Relaxed structures from a DFT study of NbAl3 (I4/mmm)

They can include metastable forms and reference structures, such as a clean host or a free molecule. Learned potentials proposed many of the starting structures, and made any amorphous part.

A crystal (3 Al and 1 Nb atoms), relaxed in rev-vdW-DF2:
4
Lattice="0 -3.8416 0 -3.8416 0 0 1.9208 -1.9208 -4.3113" pbc="T T T"
Al -1.921 -3.842 -2.156
Al 0 -1.921 -2.156
Al -1.921 -1.921 0
Nb 0 0 0
